Relaxed structures: amorphous Ge36S50Se14

A learned potential made each cell by melting and quenching, and DFT then relaxed it at 0 K.

A cell of the glass, with its volume free (Ge36S50Se14), relaxed in r2SCAN+rVV10:
100
Lattice="14.0309 0 0 0 14.0309 0 0 0 14.0309" pbc="T T T"
S 6.072 0.086 0.013
S 13.173 11.3 0.091
S 9.893 13.157 0.214
S 6.034 9.66 0.822
S 0.304 4.68 0.921
S 6.933 6.152 0.918
Se 13.25 0.841 1.132
Ge 8.076 8.489 1.15
S 11.743 8.212 1.349
S 9.759 2.216 1.464
Ge 9.626 0.063 2.15
Ge 6.113 0.433 2.147
Ge 13.999 2.861 2.18
S 6.238 2.664 2.408
S 4.215 6.621 2.399
Ge 5.268 8.588 2.553
Ge 12.324 9.897 2.914
Se 9.854 5.672 2.982
Ge 7.526 5.949 3.091
S 7.761 13.42 3.212
S 4.216 13.825 3.194
Ge 10.197 3.35 3.295
S 10.04 10.474 3.279
S 0.996 7.007 3.414
S 1.723 2.606 3.457
S 7.322 8.155 3.591
S 11.207 13.829 3.738
Se 12.476 3.623 3.876
S 3.811 9.606 3.895
Ge 3.06 7.491 4.082
Ge 6.996 2.82 4.466
S 11.944 7.854 4.716
S 6.488 4.99 4.812
Ge 10.455 12.012 4.823
S 0.696 13.427 4.808
S 9.134 2.477 5.036
Ge 4.383 0.378 5.339
Ge 0.474 1.802 5.276
Ge 0.03 7.458 5.338
S 6.237 1.42 6.035
Se 12.375 11.29 6.038
Se 1.114 9.438 6.143
Se 3.669 6.538 6.18
S 8.899 12.612 6.381
Ge 11.413 9.177 6.48
S 3.867 12.521 6.484
Se 2.742 1.711 6.605
S 0.063 5.614 6.62
S 9.221 9.051 6.611
Ge 1.838 13.462 6.663
S 10.369 5.371 7.13
Ge 2.613 8.201 7.48
Ge 9.048 10.918 7.85
Ge 12.314 6.114 7.898
S 12.472 8.321 8.238
S 0.401 12.98 8.307
S 7.532 3.913 8.404
S 3.967 9.631 8.538
S 6.163 13.869 8.847
S 7.183 10.39 8.93
Ge 9.656 4.344 9.027
Se 10.812 2.24 9.18
S 0.707 2.507 9.332
S 1.613 7.372 9.31
Se 10.864 11.22 9.373
Se 4.27 4.823 9.638
S 9.32 7.853 9.86
Ge 0.951 0.349 9.964
Ge 7.871 1.045 10
S 12.633 5.441 9.996
Ge 12.758 3.185 10.133
Ge 6.608 12.186 10.137
Se 3.269 0.064 10.348
Ge 6.389 4.045 10.346
Ge 2.896 8.888 10.349
Ge 10.617 9.36 10.864
Ge 9.46 5.937 10.98
S 1.606 10.607 11.119
S 8.225 13.042 11.421
S 6.511 2.247 11.561
S 7.229 5.727 11.645
Se 12.696 8.527 11.637
S 5.165 11.165 11.556
S 13.587 13.727 11.571
Ge 3.511 5.795 11.676
S 1.311 5.501 11.792
Ge 3.178 12.189 11.752
S 4.11 7.949 11.96
S 12.577 3.094 12.357
S 9.843 10.047 12.845
Ge 13.907 1.417 12.98
S 2.04 1.969 13.027
Se 10.307 5.777 13.125
Ge 1.852 4.128 13.459
S 4.049 4.683 13.544
Ge 8.161 4.468 13.614
Ge 11.903 9.539 13.649
Ge 1.232 10.239 13.727
Ge 7.686 12.339 13.736
Se 2.506 12.394 13.969

A cell of the glass, with its volume free (Ge36S50Se14), relaxed in r2SCAN+rVV10:
100
Lattice="14.0998 0 0 0 14.0998 0 0 0 14.0998" pbc="T T T"
Ge 3.743 13.506 0.113
S 11.254 3.68 0.283
Se 7.731 4.614 0.322
S 0.791 3.604 0.58
S 9.789 7.634 0.722
Ge 11.991 11.394 0.673
Ge 13.141 4.893 0.768
S 9.779 11.384 0.764
Ge 7.678 6.891 0.943
S 5.824 14.066 0.887
S 12.85 13.486 1.393
Se 6.772 10.511 1.546
Se 2.232 0.564 1.552
S 9.179 1.335 1.874
Ge 1.747 7.514 1.892
Ge 10.144 9.463 1.938
S 12.376 9.669 2.022
Ge 3.233 10.679 2.018
Ge 10.645 3.026 2.312
S 3.811 8.649 2.429
S 1.041 10.873 2.476
Ge 6.023 12.528 2.523
Ge 0.818 13.053 2.479
Ge 0.941 3.735 2.945
Se 13.138 5.444 3.038
S 2.708 5.527 3.047
S 6.779 7.011 2.965
S 9.729 4.743 3.418
Se 6.126 3.479 3.457
Ge 7.083 9.145 3.528
S 4.072 12.136 3.49
Ge 12.29 0.048 3.581
S 12.323 2.261 3.603
Ge 8.937 0.382 3.886
Se 9.377 9.383 4.15
S 6.973 13.493 4.287
Se 10.563 12.835 4.413
S 0.142 13.657 4.522
Ge 8.183 3.68 4.61
Ge 2.418 6.068 5.198
S 1.637 8.161 5.163
S 9.039 1.829 5.546
Se 5.816 9.446 5.458
Ge 5.384 4.266 5.572
S 4.094 2.496 6.03
S 4.469 6.242 6.003
S 1.15 4.601 6.36
Ge 7.583 10.793 6.433
Se 7.49 4.837 6.538
Se 12.362 7.61 6.547
S 2.975 12.866 6.775
Ge 0.433 8.392 7.021
S 0.139 10.581 7.334
Ge 2.671 3.381 7.503
S 10.492 10.522 7.578
Ge 2.041 11.376 8.152
S 1.412 1.753 8.363
Ge 11.173 8.552 8.384
Se 8.524 13.439 8.422
Ge 2.876 0.063 8.607
Ge 10.882 3.829 8.576
S 3.557 9.83 8.61
S 7.064 10.251 8.598
S 11.948 1.514 8.691
S 1.116 7.072 8.665
S 9.496 7.182 8.736
S 4.197 4.078 8.962
S 4.969 0.629 9.073
Ge 8.986 11.225 9.115
S 8.771 2.675 9.185
Ge 9.979 0.807 9.516
S 12.36 12.573 9.475
Ge 2.517 8.32 9.869
S 1.834 12.715 9.948
S 12.429 8.9 10.217
S 4.393 7.256 10.45
Se 7.587 5.384 10.586
Ge 12.751 0.405 10.837
S 11.158 4.585 10.806
Ge 3.559 5.217 10.771
Ge 11.787 10.967 10.853
Ge 9.825 6.685 11.004
Ge 5.295 0.122 11.218
S 1.382 5.139 11.158
S 9.567 10.876 11.239
Ge 9.137 3.388 11.492
S 10.457 0.567 11.654
S 1.415 8.936 11.688
S 6.141 12.241 11.671
S 6.93 1.389 12.003
S 3.392 0.555 12.357
S 4.648 4.27 12.477
Ge 1.184 6.855 12.631
Ge 6.461 5.543 12.651
Se 13.182 11.481 12.751
Ge 7.68 13.468 12.946
Se 13.031 6.765 13.357
S 6.351 7.656 13.402
S 3.513 11.324 13.978
S 2.799 6.721 14.069

A cell of the glass, with its volume free (Ge36S50Se14), relaxed in r2SCAN+rVV10:
100
Lattice="13.7634 0 0 0 13.7634 0 0 0 13.7634" pbc="T T T"
Ge 8.111 10.835 0.011
S 8.263 13.082 0.02
Ge 10.221 7.94 0.616
Se 8.083 2.84 0.754
S 0.883 7.357 0.781
Ge 2.793 8.512 0.932
S 8.459 6.639 1.041
S 10.004 10.093 1.035
S 13.345 1.498 1.137
S 6.279 10.28 1.222
Ge 5.281 5.775 1.391
Ge 1.573 5.41 1.59
Ge 11.636 3.328 1.847
Ge 3.362 0.324 1.899
S 11.672 7.135 2.14
Se 5.705 0.17 2.272
S 2.937 2.425 2.591
S 3.365 5.485 2.798
Ge 0.762 2.332 2.927
S 13.629 10.325 2.926
S 2.037 12.611 2.924
S 13.678 4.435 2.966
S 3.378 9.005 2.998
Ge 6.291 11.694 2.99
S 8.412 11.375 3.631
Ge 12.463 8.585 3.654
Ge 1.497 9.352 4.223
Se 10.244 0.709 4.375
Se 9.003 6.666 4.543
S 0.344 7.411 4.586
S 0.01 1.33 4.719
S 4.963 10.925 4.663
Se 7.477 3.316 4.9
Ge 1.649 13.554 4.931
S 11.091 9.615 5.119
Ge 8.814 12.851 5.259
S 3.537 0.783 5.572
S 6.888 0.012 5.775
Ge 9.468 2.398 5.848
S 11.191 3.789 5.816
Se 5.481 6.447 5.895
Ge 7.636 5.415 6.01
Ge 10.033 7.979 6.197
Ge 6.077 11.781 6.406
S 0.75 12.205 6.392
Ge 2.165 10.341 6.516
S 9.721 11.841 7.047
S 11.626 6.912 7.391
Ge 2.976 1.776 7.47
S 4.747 3.149 7.566
Se 0.848 2.837 7.698
Ge 10.653 4.934 7.657
Ge 7.909 10.669 7.692
S 2.477 6.516 7.775
S 8.513 8.529 7.782
S 0.397 9.435 7.772
Se 8.795 1.65 7.997
S 8.463 5.204 8.074
Ge 4.662 6.861 8.076
S 4.906 12.531 8.087
S 5.184 8.998 8.592
Ge 3.522 10.841 8.833
Se 12.268 0.088 8.862
Ge 1.3 7.93 9.068
S 2.885 0.648 9.412
S 11.586 3.9 9.427
Ge 10.66 1.821 9.461
Se 11.331 10.14 9.604
Ge 4.727 3.709 9.722
S 5.605 5.799 9.812
Ge 1.543 2.364 9.923
Ge 7.276 11.164 10.193
S 8.375 13.107 10.164
Se 13.417 6.743 10.313
Ge 12.372 12.103 10.494
S 2.74 4.091 10.652
S 0.88 11.962 10.707
Se 6.096 2.126 10.842
S 2.518 8.546 10.947
Ge 12.134 8.553 11.199
Ge 5.135 8.753 11.156
Se 5.081 11.291 11.218
S 0.002 1.842 11.45
S 9.99 1.868 11.607
S 8.199 4.978 11.756
S 8.179 9.775 11.784
Ge 1.281 10.191 11.993
Ge 9.548 13.468 11.993
S 10.515 7.391 12.193
S 11.476 12.476 12.496
Ge 6.695 3.548 12.662
S 13.136 9.562 12.899
Se 2.858 0.483 13.331
Ge 1.154 2.158 13.347
S 1.338 4.372 13.394
S 4.776 4.204 13.461
S 11.443 4.529 13.687
Ge 9.207 4.784 13.73
S 4.502 7.568 13.716
S 2.544 10.585 13.761

A cell of the glass, with its volume free (Ge36S50Se14), relaxed in r2SCAN+rVV10:
100
Lattice="14.0053 0 0 0 14.0053 0 0 0 14.0053" pbc="T T T"
S 4.877 12.996 -0.001
S 8.281 5.244 0.33
Ge 10.166 6.448 0.426
S 0.794 7.273 0.501
S 9.653 8.574 0.823
S 0.721 10.584 0.868
Ge 12.749 11.617 0.915
S 3.053 4.459 1.324
S 13.742 13.566 1.262
Ge 12.887 4.205 1.419
Ge 12.265 1.173 1.615
Ge 1.052 5.384 1.623
S 11.418 5.774 2.14
Ge 0.819 8.757 2.144
S 10.378 0.385 2.535
S 11.444 10.957 2.615
S 6.568 3.587 2.773
S 2.946 8.704 2.903
S 3.121 12.231 2.997
Se 13.328 2.616 3.138
S 3.177 1.815 3.362
S 13.171 8.537 3.612
S 5.799 7.004 3.789
Ge 11.198 12.772 3.848
S 1.402 5.568 3.851
Ge 5.2 2.44 4.086
Ge 3.207 10.408 4.302
Ge 3.722 13.883 4.324
S 5.934 0.328 4.508
Ge 6.671 5.069 4.482
Se 13.558 13.592 4.731
Ge 13.722 6.706 4.771
S 8.859 5.243 4.915
S 9.74 8.782 4.982
Se 11.951 5.201 5.262
Se 5.349 10.332 5.353
S 9.661 12.383 5.376
S 1.423 10.317 5.677
Ge 5.496 7.979 5.778
S 10.874 1.72 5.885
Se 5.192 3.895 5.965
Ge 9.048 7.061 6.247
Se 0.684 2.831 6.27
Ge 1.113 12.402 6.282
Ge 12.951 1.272 6.409
S 2.955 13.636 6.404
Ge 9.971 10.408 6.538
Se 3.474 7.195 6.708
S 0.096 7.344 6.881
Ge 6.991 1.267 7.066
S 7.043 7.287 7.232
Ge 12.411 5.982 7.45
S 11.986 10.556 7.482
Ge 9.599 1.064 7.715
Se 8.136 10.59 7.947
S 6.025 13.371 7.944
S 9.684 3.274 8.341
Se 10.353 6.885 8.256
S 0.537 12.44 8.424
Ge 13.326 0.314 8.607
Ge 0.779 3.382 8.589
S 2.894 3.832 8.774
Ge 3.344 8.029 8.947
S 2.724 10.176 9.118
S 6.286 2.453 9.204
S 12.991 4.661 9.151
Ge 11.218 11.347 9.471
Se 11.173 13.864 9.524
Ge 5.802 0.309 9.915
S 5.337 7.768 9.934
S 0.315 1.678 10.01
Ge 8.244 3.337 9.981
S 1.807 6.858 9.955
Ge 8.847 11.088 10.272
Se 3.582 0.036 10.543
S 7.777 5.415 10.614
Ge 3.243 5.157 10.74
S 5.798 10.965 10.907
S 9.129 8.9 11.147
Ge 1.714 9.981 11.108
Se 13.664 8.808 11.173
Ge 12.865 11.035 11.347
S 7.296 0.011 11.533
S 0.873 12.025 11.633
Ge 5.085 9.027 11.755
S 9.15 2.607 11.888
S 1.424 4.373 12.091
Ge 9.065 4.79 12.322
S 11.022 5.891 12.442
Ge 6.435 12.233 12.609
S 3.092 9.238 12.713
Ge 3.998 0.658 12.799
Se 5.038 2.798 12.821
Ge 8.276 9.232 13.139
S 11.494 11.521 13.091
Ge 2.778 3.309 13.432
S 6.3 8.181 13.419
S 2.065 1.198 13.735
Se 11.996 2.693 13.813
S 8.035 11.368 13.877

A cell of the glass, with its volume free (Ge36S50Se14), relaxed in r2SCAN+rVV10:
100
Lattice="13.9757 0 0 0 13.9757 0 0 0 13.9757" pbc="T T T"
Se 8.142 10.526 0.03
Se 6.831 6.848 0.285
Ge 13.728 11.53 0.309
S 8.083 3.421 0.4
Ge 2.694 3.638 0.367
Se 10.582 6.348 0.357
S 11.653 12.3 0.563
Ge 6.178 11.35 1.034
Ge 5.979 3.294 1.124
Ge 10.904 4.097 1.555
S 4.705 10.045 2.095
S 6.049 1.375 2.248
Ge 9.555 7.966 2.194
Se 9.639 0.74 2.36
S 13.037 4.492 2.374
S 5.441 5.032 2.396
S 0.596 11.139 2.355
S 2.483 2.901 2.477
Ge 11.627 13.484 2.498
Se 12.149 8.501 2.764
S 6.969 12.383 2.82
Se 13.571 0.737 2.983
Ge 3.938 4.046 3.708
Ge 12.868 10.588 3.707
Ge 12.645 2.834 3.765
Ge 5.339 11.277 3.893
S 11.147 11.93 4.042
Ge 10.207 2.262 4.108
S 9.685 6.499 4.071
Ge 6.679 1.994 4.308
S 8.34 3.502 4.354
S 2.612 5.582 4.604
S 3.598 12.511 4.574
Ge 11.427 7.546 4.892
S 7.118 0.069 5.339
S 4.865 2.83 5.342
Se 6.265 6.631 5.271
S 13.389 6.687 5.43
S 0.036 10.194 5.595
Se 6.474 10.198 5.637
S 13.744 2.981 5.698
Ge 4.051 6.721 5.876
S 2.972 8.665 5.999
Se 10.725 1.027 6.179
S 10.645 9.044 6.391
Ge 12.885 4.852 6.602
S 10.705 4.853 6.76
Ge 3.659 12.239 6.814
Ge 8.514 0.54 7.012
Ge 4.519 9.938 6.969
Ge 12.431 10.147 7.2
Ge 6.538 5.056 7.259
S 12.034 12.295 7.545
S 1.648 12.722 7.674
S 2.314 2.346 7.83
S 4.001 5.663 7.906
S 8.439 12.45 7.931
S 4.817 13.797 7.941
S 8.058 2.408 8.056
Ge 10.446 2.878 8.149
S 7.931 6.719 8.195
Se 0.401 5.498 8.336
Ge 2.801 0.362 8.73
Ge 10.381 12.526 9.048
Se 5.283 9.188 9.077
S 13.393 9.27 9.054
Ge 1.163 3.509 9.345
Ge 4.214 7.141 9.599
S 10.549 0.559 9.848
Se 13.349 2.324 10.295
Ge 7.61 6.533 10.329
S 13.654 12.799 10.572
S 2.282 7.591 10.677
Ge 12.822 10.732 10.691
S 10.585 11.005 10.699
S 6.574 11.875 10.68
S 2.766 4.034 10.826
S 2.857 11.025 10.884
S 2.725 0.618 10.959
S 5.533 5.992 10.977
S 8.297 8.525 11.085
S 8.839 4.949 11.305
Ge 1.66 12.742 11.579
Ge 6.667 0.033 11.829
Ge 1.869 5.758 11.891
Ge 4.874 11.264 11.872
S 13.62 5.663 12.12
Ge 10.707 0.137 12.246
Ge 13.402 3.458 12.395
S 4.903 9.179 12.688
Se 13.435 9.673 12.763
Ge 7.079 8.77 12.895
S 8.613 13.812 13.06
Se 11.294 2.904 13.251
S 4.601 2.851 13.409
Ge 8.524 5.426 13.463
S 0.984 2.409 13.622
S 5.031 12.773 13.606
S 1.419 12.922 13.792
S 2.699 5.849 13.974

A cell of the glass, with its volume free (Ge36S50Se14), relaxed in r2SCAN+rVV10:
100
Lattice="13.9927 0 0 0 13.9927 0 0 0 13.9927" pbc="T T T"
Ge 12.449 10.387 0.202
Se 5.03 11.15 0.257
Ge 4.798 8.762 0.524
S 12.883 3.512 0.713
Se 2.564 8.197 0.735
S 11.136 12.112 0.819
Ge 9.078 11.288 0.89
Se 7.172 2.883 1.075
S 1.876 1.494 1.348
Ge 13.394 1.266 1.644
Ge 7.942 7.7 1.751
S 8.026 13.045 1.775
S 13.4 9.355 1.878
Ge 9.32 3.472 1.993
Ge 5.962 12.254 2.137
S 5.002 0.301 2.238
S 2.171 11.828 2.256
S 5.824 7.907 2.36
Ge 1.384 3.73 2.532
Se 9.283 9.518 2.539
Ge 2.854 13.907 2.647
Ge 11.772 7.998 2.797
S 8.859 5.862 2.877
Ge 12.165 4.281 2.984
S 13.808 6.143 3.206
S 5.453 4.411 3.342
S 13.648 2.575 3.707
S 12.886 12.492 3.895
Se 5.948 10.893 4.063
Ge 1.089 12.19 4.18
Ge 7.262 5.246 4.358
Se 3.197 7.324 4.57
S 9.369 12.804 4.741
S 2.184 0.062 4.777
Ge 4.106 5.179 4.943
Ge 1.179 6.134 4.95
S 11.663 8.93 4.94
S 2.175 3.995 4.965
Ge 12.794 10.762 5.327
S 6.881 7.182 5.38
S 1.036 10.44 5.534
Ge 7.432 12.001 5.541
S 8.136 3.618 5.581
S 11.398 1.116 6.113
Se 10.867 6.079 6.159
S 6.382 13.763 6.421
Ge 10.452 13.147 6.697
S 7.95 10.258 6.821
S 4.867 4.583 6.93
S 0.505 6.942 6.889
Ge 9.184 4.777 7.196
Ge 6.091 6.406 7.333
Se 13.589 3.64 7.442
Se 11.99 11.526 7.417
Ge 12.706 5.809 7.666
Ge 11.701 2.331 7.94
S 4.743 8.007 8.044
S 3.444 12.433 7.957
Ge 5.495 13.196 8.386
S 9.173 13.381 8.514
S 7.857 5.943 8.593
S 9.89 3.355 8.727
Ge 8.36 11.297 8.748
Se 1.869 1.505 9.104
S 5.501 1.263 9.262
Se 12.454 6.95 9.701
S 9.519 9.65 9.719
Ge 2.398 13.277 9.733
S 12.08 1.24 9.828
S 6.413 11.669 9.759
S 0.662 11.908 9.859
S 4.284 5.003 10.051
Ge 4.459 7.251 10.149
Ge 0.068 1.913 10.573
S 6.501 7.813 10.892
Se 11.251 12.552 11.119
S 0.598 3.982 11.222
S 2.818 8.23 11.152
S 7.437 3.623 11.341
Ge 5.041 0.79 11.399
Ge 13.002 5.535 11.601
S 3.63 13.063 11.598
Ge 10.193 10.516 11.683
Ge 13.546 12.554 11.689
Ge 5.337 4.204 11.837
S 10.882 5.004 12.031
S 0.153 0.614 12.403
S 6.868 0.134 12.487
S 4.059 2.481 12.457
S 11.443 9.009 12.732
Ge 2.26 6.508 12.814
Se 8.121 10.844 12.788
Se 10.133 1.509 12.982
Ge 7.843 2.091 12.954
Ge 6.186 7.406 13.015
S 13.87 6.877 13.093
S 0.296 11.312 13.356
S 5.155 5.505 13.617
S 8.337 7.223 13.648
Ge 10.718 3.68 13.846
